Relaxed structures from a DFT study of these cases:
- a 2-atom Au cluster on bare AlN(10-10)
- a single Au adatom on bare AlN(10-10)
- a 3-atom Au cluster on bare AlN(10-10)
- a 4-atom Au cluster on bare AlN(10-10)

They can include metastable forms and reference structures, such as a clean host or a free molecule. Learned potentials proposed many of the starting structures, and made any amorphous part.

A slab (Al48Au4N48), relaxed in r2SCAN+rVV10 with the first 48 atoms held:
100
Lattice="10.556 0 0 -4.6852 8.7729 0 0 0 27.4" pbc="T T F"
N 8.3 0.931 2
N 0.482 2.393 2
N 3.22 3.856 2
N 5.958 5.318 2
N -1.861 6.78 2
N 0.877 8.242 2
Al 1.306 0.851 2.201
Al 4.044 2.313 2.201
Al 6.782 3.775 2.201
Al -1.037 5.237 2.201
Al 1.701 6.699 2.201
Al 4.439 8.161 2.201
Al 6.656 0.716 2.763
N 3.024 0.928 2.84
Al -1.162 2.178 2.763
N 5.762 2.39 2.84
Al 1.576 3.64 2.763
N -2.057 3.853 2.84
Al 4.313 5.102 2.763
N 0.681 5.315 2.84
Al -3.505 6.564 2.763
N 3.419 6.777 2.84
Al -0.767 8.026 2.763
N -4.399 8.239 2.84
N 6.92 0.221 4.64
N -0.898 1.683 4.64
N 1.84 3.146 4.64
N 4.577 4.608 4.64
N -3.241 6.07 4.64
N -0.503 7.532 4.64
Al -0.01 0.019 4.68
Al 2.728 1.482 4.68
Al 5.466 2.944 4.68
Al -2.352 4.406 4.68
Al 0.386 5.868 4.68
Al 3.124 7.33 4.68
Al 5.277 0.003 5.512
N 1.644 0.218 5.535
Al 8.015 1.465 5.512
N 4.381 1.681 5.535
Al 0.197 2.927 5.512
N 7.119 3.143 5.535
Al 2.935 4.389 5.512
N -0.699 4.605 5.535
Al 5.672 5.852 5.512
N 2.039 6.067 5.535
Al -2.146 7.314 5.512
N 4.776 7.529 5.535
Al 1.36 0.732 7.337
N 8.284 0.947 7.329
Al 4.103 2.201 7.331
N 0.472 2.416 7.327
Al 6.849 3.664 7.337
N 3.209 3.875 7.318
N 5.944 5.339 7.327
Al 1.759 6.59 7.341
N -1.865 6.801 7.329
N 0.868 8.26 7.315
Al -0.971 5.125 7.351
Al 4.496 8.045 7.351
Al 6.627 0.734 8.199
N 3.013 0.948 8.193
Al 9.372 2.208 8.185
N 5.751 2.41 8.193
Al 1.564 3.685 8.187
N -2.067 3.878 8.221
Al 4.282 5.137 8.187
N 0.677 5.35 8.232
Al -3.518 6.598 8.184
N 3.392 6.8 8.233
Al -0.766 8.06 8.199
N 6.141 8.262 8.221
N 6.901 0.192 10.025
Al 2.69 1.435 10.008
N 9.667 1.652 10.03
Al 5.526 2.95 10.007
N 1.844 3.124 9.997
N 4.593 4.593 9.997
N -3.219 6.046 10.03
N -0.469 7.53 10.024
Al -2.327 4.368 10.102
Al 0.404 5.826 10.093
Al 3.147 7.291 10.093
Al 5.879 8.751 10.102
Al 7.945 1.554 10.672
N 4.374 1.695 10.74
Al 0.139 3.034 10.663
Al 5.615 5.96 10.662
Al -2.181 7.421 10.673
N 1.665 0.193 10.847
N 7.129 3.111 10.845
Al 5.248 0.055 10.943
Al 2.962 4.337 10.879
N -0.681 4.582 10.865
N 2.095 5.962 10.928
N 4.784 7.502 10.866
Au 3.924 2.537 12.574
Au 1.431 7.191 12.566
Au 5.072 0.39 13.817
Au 3.943 2.504 15.108

A slab (Al48Au4N48), relaxed in PBEsol with the first 48 atoms held:
100
Lattice="10.556 0 0 -4.6852 8.7729 0 0 0 27.4" pbc="T T F"
N 8.3 0.931 2
N 0.482 2.393 2
N 3.22 3.856 2
N 5.958 5.318 2
N -1.861 6.78 2
N 0.877 8.242 2
Al 1.306 0.851 2.201
Al 4.044 2.313 2.201
Al 6.782 3.775 2.201
Al -1.037 5.237 2.201
Al 1.701 6.699 2.201
Al 4.439 8.161 2.201
Al 6.656 0.716 2.763
N 3.024 0.928 2.84
Al -1.162 2.178 2.763
N 5.762 2.39 2.84
Al 1.576 3.64 2.763
N -2.057 3.853 2.84
Al 4.313 5.102 2.763
N 0.681 5.315 2.84
Al -3.505 6.564 2.763
N 3.419 6.777 2.84
Al -0.767 8.026 2.763
N -4.399 8.239 2.84
N 6.92 0.221 4.64
N -0.898 1.683 4.64
N 1.84 3.146 4.64
N 4.577 4.608 4.64
N -3.241 6.07 4.64
N -0.503 7.532 4.64
Al -0.01 0.019 4.68
Al 2.728 1.482 4.68
Al 5.466 2.944 4.68
Al -2.352 4.406 4.68
Al 0.386 5.868 4.68
Al 3.124 7.33 4.68
Al 5.277 0.003 5.512
N 1.644 0.218 5.535
Al 8.015 1.465 5.512
N 4.381 1.681 5.535
Al 0.197 2.927 5.512
N 7.119 3.143 5.535
Al 2.935 4.389 5.512
N -0.699 4.605 5.535
Al 5.672 5.852 5.512
N 2.039 6.067 5.535
Al -2.146 7.314 5.512
N 4.776 7.529 5.535
N 8.295 0.951 7.303
N 0.468 2.415 7.327
Al 6.845 3.66 7.348
N 3.186 3.864 7.338
N 5.944 5.337 7.33
Al 1.757 6.587 7.348
N -1.855 6.806 7.329
Al 4.502 8.049 7.345
N 0.867 8.266 7.322
Al 1.368 0.742 7.352
Al 4.094 2.193 7.352
Al -0.964 5.123 7.357
Al 6.651 0.763 8.182
Al 9.36 2.219 8.197
N 5.735 2.42 8.214
Al 1.534 3.655 8.233
N -2.074 3.892 8.22
Al 4.289 5.118 8.179
Al -3.506 6.587 8.184
N 3.405 6.785 8.222
Al -0.767 8.062 8.209
N -4.397 8.255 8.224
N 3.005 0.954 8.276
N 0.683 5.348 8.269
N 6.954 0.217 9.952
N 9.632 1.663 9.966
N 4.571 4.562 10.026
N -3.2 6.039 10.025
Al 3.165 7.333 10.05
N -0.481 7.513 10.046
Al 2.755 1.469 10.139
Al 5.505 2.891 10.075
N 1.819 3.12 10.091
Al -2.305 4.339 10.108
Al 0.372 5.806 10.134
Al 5.843 8.771 10.057
Al 5.638 5.921 10.648
Al 2.879 4.47 10.708
Al -2.185 7.399 10.699
Al 5.296 0.063 10.786
N 4.811 7.468 10.838
Al 7.974 1.529 10.871
N 4.405 1.668 10.926
Al 0.094 2.938 10.895
N 7.116 3.132 10.866
N -0.683 4.562 10.919
N 1.652 0.198 10.95
N 2.062 6.064 10.974
Au 0.305 0.976 12.569
Au 1.953 7.515 12.569
Au 5.781 1.226 12.928
Au 8.388 0.889 13.267

A slab (Al48Au4N48), relaxed in rev-vdW-DF2 with the first 48 atoms held:
100
Lattice="10.556 0 0 -4.6852 8.7729 0 0 0 27.4" pbc="T T F"
N 8.3 0.931 2
N 0.482 2.393 2
N 3.22 3.856 2
N 5.958 5.318 2
N -1.861 6.78 2
N 0.877 8.242 2
Al 1.306 0.851 2.201
Al 4.044 2.313 2.201
Al 6.782 3.775 2.201
Al -1.037 5.237 2.201
Al 1.701 6.699 2.201
Al 4.439 8.161 2.201
Al 6.656 0.716 2.763
N 3.024 0.928 2.84
Al -1.162 2.178 2.763
N 5.762 2.39 2.84
Al 1.576 3.64 2.763
N -2.057 3.853 2.84
Al 4.313 5.102 2.763
N 0.681 5.315 2.84
Al -3.505 6.564 2.763
N 3.419 6.777 2.84
Al -0.767 8.026 2.763
N -4.399 8.239 2.84
N 6.92 0.221 4.64
N -0.898 1.683 4.64
N 1.84 3.146 4.64
N 4.577 4.608 4.64
N -3.241 6.07 4.64
N -0.503 7.532 4.64
Al -0.01 0.019 4.68
Al 2.728 1.482 4.68
Al 5.466 2.944 4.68
Al -2.352 4.406 4.68
Al 0.386 5.868 4.68
Al 3.124 7.33 4.68
Al 5.277 0.003 5.512
N 1.644 0.218 5.535
Al 8.015 1.465 5.512
N 4.381 1.681 5.535
Al 0.197 2.927 5.512
N 7.119 3.143 5.535
Al 2.935 4.389 5.512
N -0.699 4.605 5.535
Al 5.672 5.852 5.512
N 2.039 6.067 5.535
Al -2.146 7.314 5.512
N 4.776 7.529 5.535
N 8.293 0.951 7.312
N 0.468 2.415 7.332
N 3.189 3.865 7.342
N 5.945 5.338 7.335
N -1.856 6.807 7.336
N 0.868 8.267 7.33
Al 1.368 0.742 7.356
Al 4.098 2.193 7.358
Al 6.846 3.659 7.355
Al -0.966 5.121 7.363
Al 1.757 6.586 7.354
Al 4.502 8.05 7.351
Al 6.651 0.76 8.204
Al 9.362 2.216 8.213
N 5.737 2.42 8.228
Al 1.537 3.656 8.238
N -2.073 3.892 8.234
Al 4.291 5.12 8.192
Al -3.507 6.588 8.196
N 3.404 6.787 8.234
Al -0.767 8.062 8.222
N -4.399 8.257 8.235
N 3.004 0.953 8.279
N 0.68 5.347 8.276
N 6.95 0.215 9.987
N 9.637 1.661 9.99
N 4.575 4.564 10.042
N -3.201 6.04 10.043
Al 2.752 1.465 10.144
Al 5.505 2.892 10.095
N 1.819 3.117 10.1
Al -2.308 4.341 10.128
Al 0.373 5.806 10.145
Al 3.165 7.331 10.069
N -0.477 7.514 10.066
Al 5.845 8.768 10.074
Al 2.888 4.453 10.74
Al 5.64 5.919 10.689
Al -2.177 7.39 10.736
Al 5.292 0.068 10.83
Al 7.978 1.53 10.897
N 4.398 1.669 10.928
Al 0.1 2.942 10.917
N 7.118 3.13 10.886
N -0.684 4.565 10.938
N 4.81 7.469 10.858
N 1.654 0.192 10.958
N 2.068 6.051 10.978
Au 0.334 1.007 12.634
Au 1.904 7.461 12.636
Au 5.721 1.176 13.049
Au 8.383 0.921 13.32

A slab (Al48Au4N48), relaxed in PBEsol with the first 48 atoms held:
100
Lattice="10.556 0 0 -4.6852 8.7729 0 0 0 27.4" pbc="T T F"
N 8.3 0.931 2
N 0.482 2.393 2
N 3.22 3.856 2
N 5.958 5.318 2
N -1.861 6.78 2
N 0.877 8.242 2
Al 1.306 0.851 2.201
Al 4.044 2.313 2.201
Al 6.782 3.775 2.201
Al -1.037 5.237 2.201
Al 1.701 6.699 2.201
Al 4.439 8.161 2.201
Al 6.656 0.716 2.763
N 3.024 0.928 2.84
Al -1.162 2.178 2.763
N 5.762 2.39 2.84
Al 1.576 3.64 2.763
N -2.057 3.853 2.84
Al 4.313 5.102 2.763
N 0.681 5.315 2.84
Al -3.505 6.564 2.763
N 3.419 6.777 2.84
Al -0.767 8.026 2.763
N -4.399 8.239 2.84
N 6.92 0.221 4.64
N -0.898 1.683 4.64
N 1.84 3.146 4.64
N 4.577 4.608 4.64
N -3.241 6.07 4.64
N -0.503 7.532 4.64
Al -0.01 0.019 4.68
Al 2.728 1.482 4.68
Al 5.466 2.944 4.68
Al -2.352 4.406 4.68
Al 0.386 5.868 4.68
Al 3.124 7.33 4.68
Al 5.277 0.003 5.512
N 1.644 0.218 5.535
Al 8.015 1.465 5.512
N 4.381 1.681 5.535
Al 0.197 2.927 5.512
N 7.119 3.143 5.535
Al 2.935 4.389 5.512
N -0.699 4.605 5.535
Al 5.672 5.852 5.512
N 2.039 6.067 5.535
Al -2.146 7.314 5.512
N 4.776 7.529 5.535
Al 1.361 0.731 7.343
N 8.283 0.947 7.334
Al 4.104 2.2 7.337
N 0.472 2.418 7.332
Al 6.85 3.663 7.343
N 3.209 3.876 7.322
N 5.943 5.34 7.331
Al 1.759 6.59 7.347
N -1.864 6.803 7.334
N 0.867 8.261 7.318
Al -0.97 5.124 7.358
Al 4.496 8.043 7.358
Al 6.627 0.731 8.212
N 3.013 0.948 8.205
Al 9.373 2.206 8.196
N 5.751 2.41 8.204
Al 1.564 3.686 8.199
N -2.068 3.879 8.234
Al 4.282 5.136 8.199
N 0.677 5.353 8.249
Al -3.517 6.597 8.196
N 3.39 6.802 8.248
Al -0.763 8.059 8.213
N 6.14 8.263 8.234
N 6.896 0.189 10.041
Al 2.687 1.431 10.023
N 9.666 1.65 10.042
Al 5.531 2.949 10.023
N 1.844 3.123 10.011
N 4.593 4.591 10.01
N -3.218 6.043 10.041
N -0.463 7.534 10.043
Al -2.325 4.365 10.115
Al 0.409 5.826 10.117
Al 3.146 7.287 10.115
Al 5.879 8.747 10.115
Al 7.944 1.552 10.688
Al 0.137 3.038 10.676
Al 5.614 5.962 10.676
Al -2.18 7.422 10.686
N 4.37 1.702 10.767
N 1.66 0.196 10.877
N 7.129 3.115 10.878
Al 2.972 4.321 10.908
N -0.685 4.589 10.899
N 4.782 7.508 10.898
Al 5.248 0.059 10.981
N 2.101 5.951 10.966
Au 3.936 2.521 12.597
Au 1.456 7.182 12.573
Au 5.089 0.382 13.814
Au 3.984 2.457 15.13

A slab (Al48Au4N48), relaxed in rev-vdW-DF2 with the first 48 atoms held:
100
Lattice="10.556 0 0 -4.6852 8.7729 0 0 0 27.4" pbc="T T F"
N 8.3 0.931 2
N 0.482 2.393 2
N 3.22 3.856 2
N 5.958 5.318 2
N -1.861 6.78 2
N 0.877 8.242 2
Al 1.306 0.851 2.201
Al 4.044 2.313 2.201
Al 6.782 3.775 2.201
Al -1.037 5.237 2.201
Al 1.701 6.699 2.201
Al 4.439 8.161 2.201
Al 6.656 0.716 2.763
N 3.024 0.928 2.84
Al -1.162 2.178 2.763
N 5.762 2.39 2.84
Al 1.576 3.64 2.763
N -2.057 3.853 2.84
Al 4.313 5.102 2.763
N 0.681 5.315 2.84
Al -3.505 6.564 2.763
N 3.419 6.777 2.84
Al -0.767 8.026 2.763
N -4.399 8.239 2.84
N 6.92 0.221 4.64
N -0.898 1.683 4.64
N 1.84 3.146 4.64
N 4.577 4.608 4.64
N -3.241 6.07 4.64
N -0.503 7.532 4.64
Al -0.01 0.019 4.68
Al 2.728 1.482 4.68
Al 5.466 2.944 4.68
Al -2.352 4.406 4.68
Al 0.386 5.868 4.68
Al 3.124 7.33 4.68
Al 5.277 0.003 5.512
N 1.644 0.218 5.535
Al 8.015 1.465 5.512
N 4.381 1.681 5.535
Al 0.197 2.927 5.512
N 7.119 3.143 5.535
Al 2.935 4.389 5.512
N -0.699 4.605 5.535
Al 5.672 5.852 5.512
N 2.039 6.067 5.535
Al -2.146 7.314 5.512
N 4.776 7.529 5.535
N 8.284 0.948 7.339
Al 4.104 2.2 7.343
N 0.472 2.417 7.337
N 3.208 3.877 7.327
N 5.943 5.339 7.337
N -1.865 6.803 7.34
N 0.867 8.261 7.326
Al 1.362 0.731 7.35
Al 6.85 3.662 7.35
Al -0.971 5.123 7.363
Al 1.76 6.589 7.353
Al 4.497 8.043 7.363
Al 6.629 0.731 8.224
N 3.014 0.949 8.22
Al 9.374 2.206 8.208
N 5.75 2.41 8.219
Al 1.565 3.683 8.212
N -2.068 3.879 8.247
Al 4.283 5.135 8.211
Al -3.518 6.596 8.208
Al -0.765 8.057 8.224
N 6.141 8.263 8.247
N 0.676 5.352 8.259
N 3.391 6.802 8.258
Al 2.693 1.433 10.043
Al 5.526 2.945 10.043
N 1.847 3.126 10.029
N 4.59 4.59 10.028
N 6.901 0.19 10.059
N 9.667 1.65 10.06
Al -2.325 4.365 10.136
Al 0.407 5.824 10.129
N -3.219 6.043 10.06
Al 3.149 7.288 10.128
N -0.466 7.531 10.06
Al 5.879 8.748 10.136
Al 7.948 1.55 10.725
Al 0.143 3.029 10.715
Al 5.617 5.952 10.715
Al -2.181 7.418 10.723
N 4.374 1.694 10.801
N 1.662 0.196 10.897
N 7.127 3.114 10.897
Al 2.966 4.332 10.934
N -0.681 4.584 10.916
N 4.784 7.503 10.916
Al 5.252 0.05 10.996
N 2.094 5.964 10.978
Au 3.92 2.548 12.642
Au 1.45 7.188 12.638
Au 5.081 0.394 13.912
Au 3.931 2.542 15.195
